Relaxed structures from a DFT study of EtI adsorbed on amorphous HfO2 with 6.7 OH per nm²

They can include metastable forms and reference structures, such as a clean host or a free molecule. Learned potentials proposed many of the starting structures, and made any amorphous part.

A slab (C2H19Hf28IO63), relaxed in r2SCAN+rVV10 with the first 49 atoms held:
113
Lattice="11.0452 0 0 -0.3012 10.8186 0 0 0 34" pbc="T T F"
H 3.936 6.808 5
O 4.146 7.473 5.655
H 0.503 1.544 6.021
H 2.618 3.776 6.006
O 1.034 0.885 6.479
O 1.971 3.436 6.627
H 6.892 8.544 6.691
O 1.544 9.102 6.869
O 9.528 8.735 7.066
Hf 3.057 7.979 7.209
H 4.377 10.627 7.22
O 2.018 6.307 7.3
O 4.565 9.685 7.311
O 6.901 8.257 7.61
Hf -0.088 9.996 7.559
O 10.165 4.413 7.75
Hf 2.333 1.742 7.914
O 4.261 1.958 7.916
Hf 1.026 4.792 7.981
H 6.879 6.044 7.958
O 9.872 0.572 8.287
O 6.962 5.309 8.578
O 7.571 2.533 8.751
Hf 8.725 8.243 8.782
O 1.72 0.124 8.932
Hf 5.617 9.168 9.042
O 1.548 3.061 9.13
Hf 8.717 4.309 9.109
O 3.958 7.954 9.117
Hf 5.618 2.347 9.356
O 9.403 6.454 9.389
O 10.53 9.066 9.431
O 5.564 0.263 9.567
Hf 8.797 1.012 9.78
O 7.66 9.826 9.836
O 0.983 5.385 9.872
O 5.046 4.194 9.951
O 6.887 7.56 9.973
O 9.74 2.813 10.215
Hf 6.206 5.764 10.69
O 1.466 8.172 10.661
Hf 0.733 10.249 10.7
Hf -0.152 6.857 10.828
Hf 0.517 3.438 10.92
O 7.726 4.499 10.956
O 4.279 2.079 11.061
O 6.846 1.814 11.203
Hf 3.387 7.977 11.179
O 5.192 9.052 11.168
O 9.983 0.154 11.238
O 0.994 1.48 11.341
O 4.173 6.113 11.328
Hf 5.163 0.302 11.636
O 10.297 5.04 11.597
O 2.802 10.171 11.551
Hf 4.024 4.005 11.761
O 9.403 8.09 11.789
Hf 7.377 8.702 11.754
O 2.089 3.87 12.166
O 6.733 6.886 12.471
O 6.683 10.458 12.517
Hf 7.48 3.127 12.607
O 5.766 4.239 12.611
O 0.458 9.9 12.726
O 0.39 6.871 12.92
Hf 10.79 1.063 12.973
O 8.854 1.705 13.183
O -0.072 3.152 13.218
O 3.018 8.109 13.245
O 4.413 0.188 13.523
Hf 10.224 5.143 13.584
Hf 10.157 8.583 13.741
O 8.279 4.691 13.809
O 7.948 8.761 13.844
Hf 2.253 10.081 13.752
H 5.793 4.864 13.932
O 3.203 5.197 14.023
O 1.556 1.22 14.092
O 6.579 1.878 14.117
Hf 7.93 0.153 14.166
Hf 1.857 3.324 14.17
O 3.894 2.856 14.335
Hf 7.419 6.692 14.38
Hf 1.93 6.799 14.379
O 9.643 10.512 14.37
O 9.46 6.831 14.622
O 0.75 5.05 14.817
O 5.879 5.306 14.85
O 0.991 8.62 14.868
Hf 4.941 1.317 15.096
O 3.129 10.654 15.705
O 6.205 10.656 15.68
Hf 4.184 4.662 15.809
H 6.108 9.719 15.941
O 6.642 7.641 15.964
H 0.371 0.609 16.215
O 2.958 6.453 16.174
O 2.336 3.586 16.262
H 6.056 7.132 16.546
H 2.563 10.65 16.481
O 5.056 2.798 16.625
H 1.661 4.164 16.637
I 9.348 2.188 16.664
H 3.177 6.91 16.989
H 9.339 9.819 17.014
C 10.907 0.743 17.167
H 5.569 2.816 17.434
O 4.909 5.531 17.494
C 10.027 10.287 17.719
H 0.493 1.283 17.868
H -0.199 9.58 17.889
H 5.629 5.188 18.024
H 9.505 10.446 18.662

A slab (C2H19Hf28IO63), relaxed in r2SCAN+rVV10 with the first 49 atoms held:
113
Lattice="11.0452 0 0 -0.3012 10.8186 0 0 0 34" pbc="T T F"
H 3.936 6.808 5
O 4.146 7.473 5.655
H 0.503 1.544 6.021
H 2.618 3.776 6.006
O 1.034 0.885 6.479
O 1.971 3.436 6.627
H 6.892 8.544 6.691
O 1.544 9.102 6.869
O 9.528 8.735 7.066
Hf 3.057 7.979 7.209
H 4.377 10.627 7.22
O 2.018 6.307 7.3
O 4.565 9.685 7.311
O 6.901 8.257 7.61
Hf -0.088 9.996 7.559
O 10.165 4.413 7.75
Hf 2.333 1.742 7.914
O 4.261 1.958 7.916
Hf 1.026 4.792 7.981
H 6.879 6.044 7.958
O 9.872 0.572 8.287
O 6.962 5.309 8.578
O 7.571 2.533 8.751
Hf 8.725 8.243 8.782
O 1.72 0.124 8.932
Hf 5.617 9.168 9.042
O 1.548 3.061 9.13
Hf 8.717 4.309 9.109
O 3.958 7.954 9.117
Hf 5.618 2.347 9.356
O 9.403 6.454 9.389
O 10.53 9.066 9.431
O 5.564 0.263 9.567
Hf 8.797 1.012 9.78
O 7.66 9.826 9.836
O 0.983 5.385 9.872
O 5.046 4.194 9.951
O 6.887 7.56 9.973
O 9.74 2.813 10.215
Hf 6.206 5.764 10.69
O 1.466 8.172 10.661
Hf 0.733 10.249 10.7
Hf -0.152 6.857 10.828
Hf 0.517 3.438 10.92
O 7.726 4.499 10.956
O 4.279 2.079 11.061
O 6.846 1.814 11.203
Hf 3.387 7.977 11.179
O 5.192 9.052 11.168
O 9.98 0.155 11.241
O 0.992 1.48 11.339
O 4.174 6.114 11.33
O 2.801 10.174 11.549
Hf 5.16 0.299 11.634
O 10.292 5.04 11.59
Hf 4.028 3.999 11.774
O 9.402 8.092 11.793
Hf 7.377 8.706 11.756
O 2.087 3.883 12.163
O 6.733 6.889 12.472
O 6.682 10.462 12.525
Hf 7.487 3.127 12.6
O 5.78 4.252 12.605
O 0.455 9.9 12.726
O 0.391 6.868 12.916
Hf 10.788 1.06 12.974
O 8.853 1.703 13.188
O -0.074 3.152 13.208
O 3.018 8.113 13.245
O 4.418 0.174 13.524
Hf 10.227 5.144 13.574
Hf 10.155 8.589 13.745
O 8.286 4.689 13.815
O 7.943 8.761 13.85
Hf 2.248 10.085 13.755
H 5.809 4.849 13.928
O 3.204 5.216 14.015
O 1.567 1.226 14.07
O 6.583 1.9 14.13
Hf 7.929 0.156 14.178
Hf 1.854 3.315 14.157
O 3.905 2.873 14.263
Hf 7.422 6.694 14.378
Hf 1.925 6.805 14.374
O 9.641 10.511 14.372
O 9.461 6.831 14.617
O 0.745 5.045 14.818
O 5.894 5.281 14.854
O 0.99 8.619 14.861
Hf 4.926 1.331 15.076
O 3.106 10.686 15.705
O 6.182 10.672 15.674
Hf 4.173 4.676 15.788
O 6.638 7.615 15.972
H 6.078 9.743 15.95
H 7.621 3.815 16.13
O 2.35 3.574 16.24
O 2.955 6.455 16.173
H 2.495 10.743 16.445
H 6.037 7.111 16.541
O 4.997 2.787 16.626
H 1.658 4.126 16.624
I 9.481 2.016 16.675
H 9.668 5.227 16.726
H 3.148 6.911 16.995
C 8.164 3.701 17.065
C 8.934 4.93 17.477
O 4.902 5.51 17.494
H 4.996 2.729 17.583
H 8.236 5.767 17.597
H 7.497 3.331 17.84
H 5.644 5.13 17.967
H 9.455 4.784 18.424

A slab (C2H19Hf28IO63), relaxed in r2SCAN+rVV10 with the first 49 atoms held:
113
Lattice="11.0452 0 0 -0.3012 10.8186 0 0 0 34" pbc="T T F"
H 3.936 6.808 5
O 4.146 7.473 5.655
H 0.503 1.544 6.021
H 2.618 3.776 6.006
O 1.034 0.885 6.479
O 1.971 3.436 6.627
H 6.892 8.544 6.691
O 1.544 9.102 6.869
O 9.528 8.735 7.066
Hf 3.057 7.979 7.209
H 4.377 10.627 7.22
O 2.018 6.307 7.3
O 4.565 9.685 7.311
O 6.901 8.257 7.61
Hf -0.088 9.996 7.559
O 10.165 4.413 7.75
Hf 2.333 1.742 7.914
O 4.261 1.958 7.916
Hf 1.026 4.792 7.981
H 6.879 6.044 7.958
O 9.872 0.572 8.287
O 6.962 5.309 8.578
O 7.571 2.533 8.751
Hf 8.725 8.243 8.782
O 1.72 0.124 8.932
Hf 5.617 9.168 9.042
O 1.548 3.061 9.13
Hf 8.717 4.309 9.109
O 3.958 7.954 9.117
Hf 5.618 2.347 9.356
O 9.403 6.454 9.389
O 10.53 9.066 9.431
O 5.564 0.263 9.567
Hf 8.797 1.012 9.78
O 7.66 9.826 9.836
O 0.983 5.385 9.872
O 5.046 4.194 9.951
O 6.887 7.56 9.973
O 9.74 2.813 10.215
Hf 6.206 5.764 10.69
O 1.466 8.172 10.661
Hf 0.733 10.249 10.7
Hf -0.152 6.857 10.828
Hf 0.517 3.438 10.92
O 7.726 4.499 10.956
O 4.279 2.079 11.061
O 6.846 1.814 11.203
Hf 3.387 7.977 11.179
O 5.192 9.052 11.168
O 9.978 0.155 11.244
O 0.989 1.481 11.34
O 4.174 6.113 11.328
Hf 5.164 0.302 11.637
O 10.297 5.038 11.598
O 2.799 10.173 11.55
Hf 4.024 4.004 11.764
O 9.405 8.091 11.791
Hf 7.381 8.701 11.752
O 2.088 3.871 12.166
O 6.738 6.885 12.471
O 6.688 10.457 12.511
Hf 7.482 3.127 12.602
O 5.77 4.243 12.608
O 0.454 9.901 12.727
O 0.392 6.87 12.919
Hf 10.792 1.062 12.979
O 8.856 1.708 13.191
O -0.072 3.151 13.226
O 3.02 8.109 13.243
O 4.421 0.172 13.523
Hf 10.229 5.145 13.585
Hf 10.159 8.588 13.746
O 8.286 4.681 13.823
O 7.949 8.764 13.844
Hf 2.253 10.085 13.752
H 5.799 4.867 13.923
O 3.207 5.197 14.018
O 1.567 1.221 14.077
O 6.567 1.872 14.094
Hf 7.928 0.152 14.162
Hf 1.86 3.323 14.168
O 3.891 2.852 14.321
Hf 7.423 6.695 14.382
Hf 1.934 6.801 14.376
O 9.641 10.517 14.389
O 9.463 6.832 14.621
O 0.753 5.048 14.82
O 5.885 5.309 14.843
O 0.992 8.62 14.864
Hf 4.937 1.321 15.09
O 3.123 10.669 15.706
O 6.215 10.664 15.688
Hf 4.194 4.669 15.803
H 6.11 9.726 15.942
O 6.646 7.64 15.967
O 2.966 6.46 16.166
H 0.396 0.212 16.336
O 2.356 3.584 16.259
H 2.535 10.697 16.465
I 9.064 2.375 16.619
O 5.096 2.815 16.607
H 1.684 4.158 16.645
H 6.068 7.125 16.552
H 3.181 6.917 16.983
H 5.814 2.87 17.242
C 0.384 0.563 17.368
H 1.015 1.45 17.446
O 4.914 5.547 17.485
H 9.059 10.795 17.713
C 10.02 0.833 17.831
H 0.504 10.594 18.003
H 5.576 5.16 18.06
H 9.957 1.216 18.846

A slab (C2H19Hf28IO63), relaxed in r2SCAN+rVV10 with the first 49 atoms held:
113
Lattice="11.0452 0 0 -0.3012 10.8186 0 0 0 34" pbc="T T F"
H 3.936 6.808 5
O 4.146 7.473 5.655
H 0.503 1.544 6.021
H 2.618 3.776 6.006
O 1.034 0.885 6.479
O 1.971 3.436 6.627
H 6.892 8.544 6.691
O 1.544 9.102 6.869
O 9.528 8.735 7.066
Hf 3.057 7.979 7.209
H 4.377 10.627 7.22
O 2.018 6.307 7.3
O 4.565 9.685 7.311
O 6.901 8.257 7.61
Hf -0.088 9.996 7.559
O 10.165 4.413 7.75
Hf 2.333 1.742 7.914
O 4.261 1.958 7.916
Hf 1.026 4.792 7.981
H 6.879 6.044 7.958
O 9.872 0.572 8.287
O 6.962 5.309 8.578
O 7.571 2.533 8.751
Hf 8.725 8.243 8.782
O 1.72 0.124 8.932
Hf 5.617 9.168 9.042
O 1.548 3.061 9.13
Hf 8.717 4.309 9.109
O 3.958 7.954 9.117
Hf 5.618 2.347 9.356
O 9.403 6.454 9.389
O 10.53 9.066 9.431
O 5.564 0.263 9.567
Hf 8.797 1.012 9.78
O 7.66 9.826 9.836
O 0.983 5.385 9.872
O 5.046 4.194 9.951
O 6.887 7.56 9.973
O 9.74 2.813 10.215
Hf 6.206 5.764 10.69
O 1.466 8.172 10.661
Hf 0.733 10.249 10.7
Hf -0.152 6.857 10.828
Hf 0.517 3.438 10.92
O 7.726 4.499 10.956
O 4.279 2.079 11.061
O 6.846 1.814 11.203
Hf 3.387 7.977 11.179
O 5.192 9.052 11.168
O 9.981 0.156 11.242
O 0.993 1.48 11.343
O 4.173 6.113 11.329
Hf 5.159 0.301 11.636
O 10.296 5.04 11.595
O 2.801 10.172 11.55
Hf 4.024 4.005 11.762
O 9.403 8.09 11.787
Hf 7.377 8.701 11.753
O 2.09 3.87 12.165
O 6.733 6.884 12.47
O 6.683 10.458 12.514
Hf 7.482 3.125 12.606
O 5.768 4.238 12.611
O 0.458 9.901 12.727
O 0.391 6.871 12.919
Hf 10.792 1.063 12.978
O 8.856 1.706 13.192
O -0.072 3.153 13.215
O 3.017 8.111 13.245
O 4.416 0.181 13.524
Hf 10.224 5.144 13.582
Hf 10.156 8.581 13.737
O 8.282 4.686 13.814
O 7.945 8.759 13.841
Hf 2.25 10.085 13.757
H 5.795 4.863 13.925
O 3.202 5.198 14.019
O 1.558 1.222 14.092
O 6.576 1.876 14.111
Hf 7.926 0.15 14.163
Hf 1.856 3.325 14.167
O 3.893 2.856 14.331
Hf 7.419 6.692 14.38
Hf 1.931 6.8 14.379
O 9.639 10.506 14.371
O 9.46 6.83 14.619
O 0.749 5.049 14.816
O 5.879 5.306 14.844
O 0.988 8.621 14.867
Hf 4.939 1.319 15.094
O 3.124 10.667 15.709
O 6.209 10.662 15.685
Hf 4.188 4.666 15.804
H 6.111 9.726 15.948
O 6.641 7.636 15.964
O 2.961 6.458 16.17
O 2.343 3.594 16.259
H 10.593 10.817 16.422
H 6.057 7.125 16.546
H 2.54 10.697 16.471
O 5.058 2.801 16.622
H 1.665 4.167 16.637
I 9.417 2.162 16.689
H 3.181 6.915 16.985
C 10.687 0.516 17.355
H 1.497 1.624 17.422
H 5.628 2.829 17.392
O 4.914 5.537 17.487
H 5.62 5.185 18.031
H 9.726 10.737 17.98
C 0.876 1.001 18.067
H 1.455 0.123 18.378
H 0.637 1.568 18.968
